Relaxed structures: Pm-3m VRh3(110) on Ia-3 Y2O3(110)

4 cells of VRh3(110) on 1 of Y2O3(110), with [1-1-2] along [1-1-1]; the film is strained by −0.7% and −0.7% in the plane and +0.6% along its normal. The learned potential PET-MAD placed the film on the substrate, for up to three pairs of terminations. DFT then relaxed up to 6 Å on each side of the interface, with the rest of the substrate held and the rest of the film rigid, and the same atoms of each slab alone.

The interface (60 O, 60 Rh, 20 V and 40 Y atoms), relaxed in r2SCAN+rVV10:
180
Lattice="9.167 0 0 -3.0557 8.6428 0 0 0 44.8" pbc="T T F"
O 3.828 2.338 7.041
O 0.858 4.26 6.977
Y 4.315 0.217 7.166
O 6.652 5.924 7.196
O 2.449 6.985 7.238
Y 1.542 2.227 7.346
Y 4.61 6.529 7.373
O -0.659 1.963 7.548
Y -1.24 4.171 7.52
O 2.268 0.02 7.585
Y 1.724 5.346 8.687
O 5.252 7.834 8.921
O 5.252 0.819 8.986
O 4.039 5.229 8.964
Y -1.715 7.266 8.997
Y 4.409 2.998 9.076
O 6.603 3.384 9.218
O -0.465 5.402 9.22
Y 7.477 1.26 9.324
O 2.087 3.108 9.263
O -0.732 8.544 10.633
O 2.057 6.441 10.708
Y 4.379 6.633 10.754
O -0.462 2.312 10.9
Y 4.58 0.002 10.986
Y -1.515 4.332 10.972
O 6.586 6.342 11.034
Y 1.736 2.026 11.203
O 4.054 2.213 11.204
O 6.852 0.077 11.296
Y -1.329 7.422 12.593
O 6.584 3.242 12.673
O 4.05 5.587 12.681
Y 7.838 1.361 12.836
O -0.473 5.26 12.754
Y 1.726 5.683 12.836
O 2.061 3.468 12.919
O 0.862 0.806 13
O 0.861 7.841 12.992
Y 4.385 3.381 13.08
O 3.917 8.638 14.388
Y 7.441 4.462 14.464
O -2.329 6.713 14.47
O 3.783 1.839 14.626
Y 1.528 2.161 14.708
Y 4.583 6.482 14.708
O -0.727 2.482 14.789
O 2.329 6.251 14.945
O 5.25 4.326 15.027
Y 1.726 8.502 14.951
Y 7.838 0.94 16.336
O 2.194 3.515 16.415
O -0.862 5.123 16.423
O 0.994 0.853 16.496
Y 4.385 2.96 16.579
Y -1.726 7.282 16.579
O 5.638 1.08 16.743
O 5.117 7.377 16.734
O 0.473 7.704 16.661
Y 1.329 5.542 16.822
O 5.385 4.231 18.131
O 8.173 2.119 18.212
Y 1.329 2.301 18.207
Y 4.583 0 18.45
Y -1.528 4.321 18.45
O 2.583 6.624 18.369
O 3.529 2.018 18.531
Y 4.782 6.342 18.693
O -2.061 6.524 18.688
O 0.727 4.412 18.769
O 1.007 1.256 20.144
Y 4.778 3.09 20.093
O 0.47 7.573 20.18
O 5.631 0.925 20.26
Y 7.831 1.336 20.283
Y 1.725 5.688 20.337
O 6.975 3.515 20.444
O 5.111 7.777 20.403
O 3.902 5.119 20.473
Y -1.742 7.706 20.554
O 3.76 2.329 21.94
O 0.86 4.356 21.939
Y 4.36 0.127 21.982
O 6.83 6.21 22.14
Y 1.525 2.175 22.172
Y 4.545 6.42 22.227
O 8.495 1.855 22.349
O 2.318 6.846 22.272
Y -1.37 4.177 22.394
O 2.175 0.014 22.517
O 6.491 3.151 23.712
O 3.85 5.011 23.681
Y 1.685 5.344 23.873
Y 4.38 2.984 24.034
Y -1.721 7.361 24.033
O 5.191 0.701 24.12
O 5.16 7.599 24.133
Y 7.454 1.178 24.15
O 1.973 3.019 24.227
O -0.666 5.353 24.253
V 4.983 0.552 25.969
V 1.898 2.833 26.028
V -1 4.989 26.044
Rh 3.609 5.129 26.029
V 4.987 7.234 26
Rh 0.505 0.789 26.088
Rh 6.623 2.998 26.063
Rh 0.511 7.234 26.071
Rh 2.816 0.779 27.144
Rh 7.332 0.748 27.17
Rh -0.266 2.931 27.221
Rh 4.292 2.903 27.187
Rh 1.275 5.042 27.175
Rh 5.862 5.138 27.22
Rh -1.819 7.224 27.151
Rh 2.803 7.251 27.198
V 3.565 5.035 28.54
V 0.48 0.737 28.645
Rh 5.071 0.76 28.598
Rh 2.022 2.906 28.626
V 6.566 2.927 28.557
Rh -1.023 5.096 28.606
V 0.48 7.242 28.64
Rh 5.081 7.259 28.604
Rh 2.784 0.752 29.928
Rh 7.365 0.764 29.92
Rh -0.273 2.923 29.938
Rh 4.313 2.914 29.923
Rh 1.259 5.082 29.92
Rh 5.842 5.085 29.934
Rh -1.8 7.244 29.922
Rh 2.782 7.244 29.93
Rh 0.489 0.756 31.257
V 5.074 0.756 31.258
V 2.018 2.916 31.258
Rh 6.6 2.917 31.257
V -1.038 5.077 31.258
Rh 3.545 5.077 31.257
Rh 0.489 7.238 31.257
V 5.074 7.238 31.258
Rh 2.782 0.756 32.598
Rh 7.366 0.756 32.599
Rh -0.274 2.917 32.598
Rh 4.31 2.917 32.599
Rh 1.254 5.077 32.599
Rh 5.838 5.078 32.598
Rh -1.802 7.238 32.599
Rh 2.782 7.239 32.598
Rh 5.072 0.754 33.9
Rh 2.016 2.915 33.9
Rh -1.039 5.076 33.9
Rh 5.072 7.237 33.9
V 0.492 0.755 33.954
V 6.603 2.916 33.954
V 3.547 5.076 33.954
V 0.492 7.237 33.954
Rh 2.778 0.752 35.238
Rh 7.368 0.757 35.238
Rh -0.277 2.913 35.238
Rh 4.312 2.918 35.238
Rh 1.257 5.079 35.238
Rh 5.834 5.073 35.238
Rh -1.799 7.239 35.238
Rh 2.778 7.234 35.238
Rh 0.49 0.754 36.54
Rh 6.601 2.915 36.54
Rh 3.545 5.075 36.54
Rh 0.49 7.236 36.54
V 5.075 0.755 36.666
V 2.02 2.916 36.666
V -1.036 5.076 36.666
V 5.075 7.237 36.666
Rh 7.341 0.718 37.831
Rh 2.805 0.784 37.831
Rh -0.25 2.944 37.831
Rh 4.285 2.879 37.831
Rh 1.23 5.04 37.831
Rh 5.861 5.105 37.831
Rh -1.826 7.2 37.831
Rh 2.805 7.266 37.831

The strained slab of Pm-3m VRh3(110) alone (60 Rh and 20 V atoms), relaxed in r2SCAN+rVV10:
80
Lattice="9.167 0 0 -3.0557 8.6428 0 0 0 25.6" pbc="T T F"
Rh 0.494 0.757 6.882
Rh 6.605 2.918 6.882
Rh 3.549 5.078 6.882
Rh 0.494 7.239 6.882
V 5.078 0.757 7.049
V 2.022 2.918 7.049
V -1.034 5.079 7.049
V 5.078 7.24 7.049
Rh 2.79 0.763 8.034
Rh 7.364 0.75 8.033
Rh -0.266 2.924 8.034
Rh 4.309 2.91 8.033
Rh 1.252 5.072 8.033
Rh 5.845 5.085 8.034
Rh -1.803 7.232 8.033
Rh 2.79 7.245 8.034
Rh 5.077 0.757 9.441
Rh 2.022 2.918 9.441
Rh -1.034 5.078 9.441
Rh 5.077 7.239 9.441
V 0.495 0.757 9.471
V 6.606 2.918 9.471
V 3.551 5.079 9.471
V 0.495 7.24 9.471
Rh 2.787 0.759 10.802
Rh 7.367 0.755 10.802
Rh -0.269 2.92 10.802
Rh 4.312 2.916 10.802
Rh 1.256 5.077 10.802
Rh 5.843 5.081 10.802
Rh -1.799 7.237 10.803
Rh 2.787 7.241 10.802
Rh 0.494 0.757 12.14
V 5.078 0.757 12.14
V 2.023 2.918 12.14
Rh 6.605 2.918 12.14
V -1.033 5.079 12.14
Rh 3.549 5.079 12.14
Rh 0.494 7.239 12.14
V 5.078 7.239 12.14
Rh 2.787 0.758 13.481
Rh 7.37 0.757 13.481
Rh -0.269 2.919 13.481
Rh 4.315 2.918 13.481
Rh 1.259 5.079 13.481
Rh 5.842 5.079 13.481
Rh -1.797 7.239 13.481
Rh 2.787 7.24 13.481
V 0.496 0.756 14.836
Rh 5.077 0.756 14.782
Rh 2.021 2.917 14.782
V 6.608 2.917 14.836
Rh -1.035 5.077 14.782
V 3.552 5.078 14.836
V 0.496 7.239 14.836
Rh 5.077 7.238 14.782
Rh 2.783 0.753 16.121
Rh 7.373 0.759 16.121
Rh -0.273 2.914 16.121
Rh 4.317 2.919 16.121
Rh 1.261 5.08 16.121
Rh 5.839 5.075 16.121
Rh -1.794 7.241 16.121
Rh 2.783 7.236 16.121
Rh 0.494 0.755 17.422
Rh 6.606 2.916 17.422
Rh 3.55 5.077 17.422
Rh 0.494 7.237 17.422
V 5.08 0.756 17.548
V 2.024 2.917 17.548
V -1.031 5.078 17.548
V 5.08 7.238 17.548
Rh 7.346 0.72 18.713
Rh 2.81 0.785 18.713
Rh -0.246 2.946 18.713
Rh 4.29 2.881 18.713
Rh 1.234 5.041 18.713
Rh 5.865 5.107 18.713
Rh -1.821 7.202 18.713
Rh 2.81 7.267 18.713

The interface (60 O, 60 Rh, 20 V and 40 Y atoms), relaxed in r2SCAN+rVV10:
180
Lattice="9.167 0 0 -3.0557 8.6428 0 0 0 44.8" pbc="T T F"
O 5.155 0.825 7.003
O 5.423 8.007 7.016
Y 1.737 5.123 7.05
O 3.927 5.138 7.09
O -0.431 5.522 7.213
Y 4.38 2.929 7.251
O 2.05 3.072 7.337
Y -1.753 7.263 7.264
Y 7.308 1.183 7.424
O 6.492 3.27 7.399
Y 4.395 6.605 8.629
O -0.757 8.548 8.629
O 2.039 6.404 8.759
O -0.489 2.272 8.913
Y -1.496 4.283 8.879
Y 1.501 8.625 8.946
O 6.604 6.33 9.035
Y 1.686 2.013 9.232
O 6.793 0.095 9.282
O 4.019 2.173 9.275
Y -1.328 7.403 10.645
O 6.594 3.25 10.693
O 4.067 5.609 10.672
O -0.473 5.261 10.777
Y 7.82 1.367 10.856
O 2.052 3.471 10.942
Y 1.728 5.679 10.875
O 0.85 0.788 11.031
O 0.835 7.836 11.018
Y 4.398 3.394 11.096
O 3.917 8.638 12.406
Y 7.441 4.462 12.482
O -2.329 6.713 12.487
O 3.783 1.839 12.644
Y 1.528 2.161 12.725
Y 4.583 6.482 12.725
O -0.727 2.482 12.806
O 5.25 4.326 13.044
O 2.329 6.251 12.963
Y 1.726 8.502 12.968
Y 7.838 0.94 14.353
O 2.194 3.515 14.432
O -0.862 5.123 14.441
O 0.994 0.853 14.514
Y 4.385 2.96 14.596
Y -1.726 7.282 14.596
O 0.473 7.704 14.679
O 5.638 1.08 14.76
Y 1.329 5.542 14.839
O 5.117 7.377 14.752
O 5.385 4.231 16.148
O 8.173 2.119 16.23
Y 1.329 2.301 16.224
O 2.583 6.624 16.386
Y 4.583 0 16.467
O 3.529 2.018 16.549
Y -1.528 4.321 16.467
Y 4.782 6.342 16.711
O -2.061 6.524 16.705
O 0.727 4.412 16.787
Y 4.782 3.101 18.095
O 0.994 1.265 18.183
O 0.473 7.563 18.175
O 5.638 0.939 18.256
Y 7.838 1.361 18.339
Y 1.726 5.683 18.339
O 5.117 7.789 18.421
O 6.973 3.52 18.494
O 3.917 5.128 18.502
Y -1.726 7.703 18.582
O 0.847 4.328 19.891
Y 4.377 0.141 19.972
O 3.782 2.393 19.966
O 6.847 6.17 20.141
Y 1.525 2.168 20.195
Y 4.593 6.476 20.219
O 2.341 6.814 20.285
O 8.429 1.913 20.431
Y -1.328 4.188 20.444
O 2.185 0.003 20.516
Y 1.737 5.293 21.86
O 5.208 0.827 21.957
O 4.075 5.176 21.996
O 5.257 7.782 22
Y 4.374 2.98 22.068
O 6.564 3.396 22.143
Y -1.698 7.306 22.121
O 2.092 3.099 22.187
Y 7.414 1.187 22.282
O -0.486 5.397 22.278
O 2.345 0.062 23.475
O -0.477 2.32 23.595
O 2.17 6.589 23.565
Y 4.389 6.572 23.749
Y 7.645 4.249 23.884
Y 1.442 8.596 23.936
Y 1.609 2.013 24.028
O 6.7 6.381 24.149
O 3.988 2.283 24.206
O 6.855 0.105 24.258
Rh 2.279 6.448 25.925
V -2.214 6.7 25.946
V 7.03 0.259 26.037
Rh -0.593 2.417 25.975
V 4.061 2.435 26
Rh 2.365 0.071 26.054
Rh 5.437 4.471 26.058
V 0.907 4.523 26.291
Rh 4.748 0.16 27.106
Rh 4.67 6.71 27.073
Rh 0.077 0.186 27.195
Rh 1.717 2.316 27.161
Rh 6.247 2.316 27.191
Rh -1.436 4.552 27.156
Rh 3.209 4.457 27.262
Rh 0.086 6.651 27.271
V -0.637 2.325 28.517
V 2.402 6.665 28.501
V 2.408 0.165 28.575
Rh 6.979 0.155 28.624
Rh 3.95 2.294 28.612
Rh 0.871 4.466 28.628
Rh -2.215 6.652 28.588
V 5.46 4.49 28.652
Rh 4.688 0.145 29.908
Rh 0.101 0.157 29.923
Rh 1.64 2.304 29.922
Rh 6.224 2.313 29.926
Rh -1.431 4.48 29.92
Rh 3.167 4.464 29.941
Rh 0.093 6.637 29.94
Rh 4.684 6.63 29.903
Rh 2.397 0.154 31.254
V 6.982 0.153 31.254
Rh -0.658 2.314 31.254
V 3.926 2.314 31.254
V 0.87 4.475 31.254
Rh 5.453 4.475 31.254
V -2.185 6.636 31.254
Rh 2.397 6.636 31.254
Rh 0.107 0.153 32.596
Rh 4.69 0.154 32.595
Rh 1.635 2.315 32.595
Rh 6.218 2.314 32.596
Rh -1.421 4.476 32.595
Rh 3.163 4.475 32.596
Rh 0.107 6.636 32.596
Rh 4.69 6.636 32.595
Rh 6.98 0.152 33.896
Rh 3.925 2.313 33.896
Rh 0.869 4.474 33.896
Rh -2.187 6.634 33.896
V 2.4 0.153 33.951
V -0.656 2.313 33.951
V 5.455 4.474 33.951
V 2.4 6.635 33.951
Rh 4.687 0.15 35.235
Rh 0.109 0.155 35.235
Rh 1.631 2.31 35.235
Rh 6.221 2.316 35.235
Rh -1.425 4.471 35.235
Rh 3.165 4.476 35.235
Rh 0.109 6.637 35.235
Rh 4.687 6.632 35.235
Rh 2.398 0.152 36.536
Rh -0.658 2.312 36.536
Rh 5.454 4.473 36.536
Rh 2.398 6.634 36.536
V 6.984 0.153 36.663
V 3.928 2.313 36.663
V 0.872 4.474 36.663
V -2.183 6.635 36.663
Rh 0.082 0.116 37.828
Rh 4.713 0.181 37.828
Rh 1.658 2.342 37.828
Rh 6.194 2.277 37.828
Rh 3.138 4.438 37.828
Rh -1.398 4.503 37.828
Rh 0.082 6.598 37.828
Rh 4.713 6.663 37.828

The interface (60 O, 60 Rh, 20 V and 40 Y atoms), relaxed in r2SCAN+rVV10:
180
Lattice="9.167 0 0 -3.0557 8.6428 0 0 0 44.8" pbc="T T F"
O 3.828 2.338 6.949
O 0.858 4.26 6.885
Y 4.315 0.217 7.074
O 6.652 5.924 7.104
O 2.449 6.985 7.146
Y 1.542 2.227 7.254
Y 4.61 6.529 7.281
Y -1.24 4.171 7.428
O 2.268 0.02 7.493
O -0.659 1.963 7.456
Y 1.724 5.346 8.595
O 5.252 7.834 8.829
O 5.252 0.819 8.894
O 4.039 5.229 8.872
Y -1.715 7.266 8.905
Y 4.409 2.998 8.984
O 6.603 3.384 9.126
O -0.465 5.402 9.128
Y 7.477 1.26 9.232
O 2.087 3.108 9.171
O -0.732 8.544 10.541
O 2.057 6.441 10.616
Y 4.379 6.633 10.662
O -0.462 2.312 10.808
Y 4.58 0.002 10.894
Y -1.515 4.332 10.88
O 6.586 6.342 10.943
Y 1.736 2.026 11.111
O 4.054 2.213 11.112
O 6.852 0.077 11.204
Y -1.329 7.422 12.501
O 6.584 3.242 12.581
O 4.05 5.587 12.589
Y 7.838 1.361 12.744
O -0.473 5.26 12.662
Y 1.726 5.683 12.744
O 2.061 3.468 12.827
O 0.862 0.806 12.908
O 0.861 7.841 12.9
Y 4.385 3.381 12.988
O 3.917 8.638 14.296
Y 7.441 4.462 14.373
O -2.329 6.713 14.378
O 3.783 1.839 14.534
Y 1.528 2.161 14.616
Y 4.583 6.482 14.616
O -0.727 2.482 14.697
O 5.25 4.326 14.935
O 2.329 6.251 14.854
Y 1.726 8.502 14.859
Y 7.838 0.94 16.244
O 2.194 3.515 16.323
O -0.862 5.123 16.331
O 0.994 0.853 16.404
Y 4.385 2.96 16.487
Y -1.726 7.282 16.487
O 5.117 7.377 16.642
O 0.473 7.704 16.569
O 5.638 1.08 16.651
Y 1.329 5.542 16.73
O 5.385 4.231 18.039
O 8.173 2.119 18.12
Y 1.329 2.301 18.115
O 2.583 6.624 18.277
Y 4.583 0 18.358
O 3.529 2.018 18.439
Y -1.528 4.321 18.358
Y 4.782 6.342 18.601
O -2.061 6.524 18.596
O 0.727 4.412 18.677
Y 4.787 3.094 19.986
O 1 1.243 20.052
O 0.47 7.562 20.075
O 5.637 0.923 20.157
Y 7.832 1.344 20.199
Y 1.732 5.684 20.232
O 5.106 7.776 20.32
O 6.973 3.521 20.374
O 3.912 5.115 20.394
Y -1.739 7.696 20.456
O 3.782 2.36 21.835
O 0.878 4.32 21.796
Y 4.385 0.117 21.888
O 6.821 6.174 22.011
Y 1.533 2.162 22.083
Y 4.557 6.438 22.157
O 2.324 6.796 22.184
O 8.457 1.915 22.272
Y -1.335 4.184 22.348
O 2.189 0.005 22.434
Y 1.699 5.252 23.724
O 5.255 0.796 23.848
O 3.973 5.115 23.839
O 5.258 7.778 23.826
Y 4.377 2.942 23.927
O 6.597 3.295 23.911
Y -1.744 7.319 23.886
Y 7.416 1.137 24.025
O 2.051 3.03 24.047
O -0.49 5.515 23.987
Rh 6.775 3.241 26.025
Rh 3.831 5.328 25.984
Rh -0.7 5.388 26.047
Rh 5.287 7.604 26.014
Rh 5.276 1.036 26.056
Rh 0.721 1.054 26.09
Rh 2.217 3.23 26.087
Rh 0.689 7.559 26.09
V 7.583 1.094 27.247
V 1.53 5.37 27.229
V -1.582 7.542 27.225
V 4.518 3.213 27.251
Rh 2.998 1.061 27.419
Rh -0.076 3.209 27.407
Rh 6.097 5.412 27.377
Rh 3.004 7.509 27.38
Rh 3.783 5.377 28.65
Rh 0.715 1.065 28.706
Rh 5.306 1.055 28.667
Rh 2.234 3.22 28.697
Rh 6.82 3.231 28.668
Rh -0.809 5.377 28.693
Rh 0.723 7.545 28.697
Rh 5.295 7.546 28.664
V 6.071 5.389 29.933
V 3.014 7.531 29.944
V 3.013 1.064 29.965
Rh 7.582 1.06 30.003
V -0.061 3.225 29.955
Rh 4.535 3.219 29.997
Rh 1.487 5.379 30.004
Rh -1.578 7.538 30.005
Rh 0.714 1.056 31.331
Rh 5.297 1.056 31.332
Rh 2.241 3.216 31.332
Rh 6.825 3.217 31.331
Rh -0.814 5.377 31.332
Rh 3.769 5.378 31.331
Rh 0.713 7.539 31.331
Rh 5.297 7.538 31.332
Rh 3.004 1.056 32.672
V 7.589 1.056 32.673
Rh -0.052 3.217 32.672
V 4.533 3.216 32.673
V 1.477 5.377 32.673
Rh 6.06 5.377 32.672
V -1.578 7.538 32.673
Rh 3.004 7.538 32.672
Rh 0.714 1.058 34.006
Rh 5.295 1.054 34.006
Rh 2.239 3.215 34.006
Rh 6.826 3.218 34.006
Rh -0.817 5.375 34.006
Rh 3.77 5.379 34.006
Rh 0.714 7.54 34.006
Rh 5.295 7.536 34.006
V 3.005 1.056 35.346
Rh 7.587 1.055 35.34
V -0.051 3.217 35.346
Rh 4.531 3.215 35.34
Rh 1.475 5.376 35.34
V 6.061 5.378 35.346
Rh -1.581 7.537 35.34
V 3.005 7.538 35.346
Rh 0.707 1.046 36.736
Rh 5.302 1.062 36.738
Rh 2.246 3.223 36.738
Rh 6.818 3.206 36.736
Rh -0.81 5.384 36.738
Rh 3.762 5.367 36.736
Rh 0.707 7.528 36.736
Rh 5.302 7.544 36.738
V 7.588 1.055 37.772
V 4.532 3.216 37.772
V 1.477 5.376 37.772
V -1.579 7.537 37.772
Rh 3.003 1.054 37.923
Rh -0.052 3.214 37.923
Rh 6.059 5.375 37.923
Rh 3.003 7.535 37.923

The strained slab of Pm-3m VRh3(110) alone (60 Rh and 20 V atoms), relaxed in r2SCAN+rVV10:
80
Lattice="9.167 0 0 -3.0557 8.6428 0 0 0 25.6" pbc="T T F"
Rh 0.673 0.999 6.885
Rh 5.314 1.079 6.885
Rh 2.258 3.24 6.885
Rh 6.785 3.16 6.885
Rh 3.729 5.32 6.885
Rh -0.797 5.401 6.885
Rh 0.673 7.481 6.885
Rh 5.314 7.561 6.885
V 7.577 1.04 8.048
V 4.521 3.2 8.048
V 1.466 5.361 8.048
V -1.59 7.521 8.048
Rh 2.993 1.039 8.161
Rh -0.062 3.2 8.161
Rh 6.049 5.361 8.161
Rh 2.993 7.521 8.161
Rh 0.704 1.043 9.483
Rh 5.283 1.036 9.483
Rh 2.227 3.197 9.483
Rh 6.815 3.204 9.483
Rh -0.829 5.358 9.483
Rh 3.76 5.364 9.483
Rh 0.704 7.525 9.483
Rh 5.283 7.518 9.483
V 2.994 1.04 10.762
Rh 7.577 1.04 10.805
V -0.062 3.2 10.762
Rh 4.521 3.2 10.805
Rh 1.466 5.361 10.805
V 6.05 5.361 10.762
Rh -1.59 7.522 10.805
V 2.994 7.522 10.762
Rh 0.702 1.04 12.12
Rh 5.285 1.04 12.121
Rh 2.23 3.2 12.121
Rh 6.813 3.201 12.12
Rh -0.826 5.361 12.121
Rh 3.758 5.362 12.12
Rh 0.702 7.523 12.12
Rh 5.285 7.522 12.121
Rh 2.992 1.04 13.461
V 7.577 1.04 13.461
Rh -0.063 3.201 13.461
V 4.521 3.2 13.461
V 1.466 5.361 13.461
Rh 6.048 5.361 13.461
V -1.59 7.522 13.461
Rh 2.992 7.522 13.461
Rh 0.703 1.041 14.795
Rh 5.283 1.038 14.794
Rh 2.227 3.199 14.794
Rh 6.814 3.202 14.795
Rh -0.828 5.359 14.794
Rh 3.758 5.363 14.795
Rh 0.703 7.524 14.795
Rh 5.283 7.52 14.794
V 2.993 1.04 16.135
Rh 7.575 1.039 16.129
V -0.062 3.201 16.135
Rh 4.519 3.199 16.129
Rh 1.464 5.36 16.129
V 6.049 5.362 16.135
Rh -1.592 7.521 16.129
V 2.993 7.522 16.135
Rh 0.695 1.03 17.524
Rh 5.29 1.046 17.526
Rh 2.235 3.207 17.526
Rh 6.806 3.19 17.524
Rh -0.821 5.368 17.526
Rh 3.751 5.351 17.524
Rh 0.695 7.512 17.524
Rh 5.29 7.528 17.526
V 7.577 1.039 18.561
V 4.521 3.2 18.561
V 1.465 5.36 18.561
V -1.59 7.521 18.561
Rh 2.992 1.038 18.712
Rh -0.064 3.198 18.712
Rh 6.048 5.359 18.712
Rh 2.992 7.519 18.712
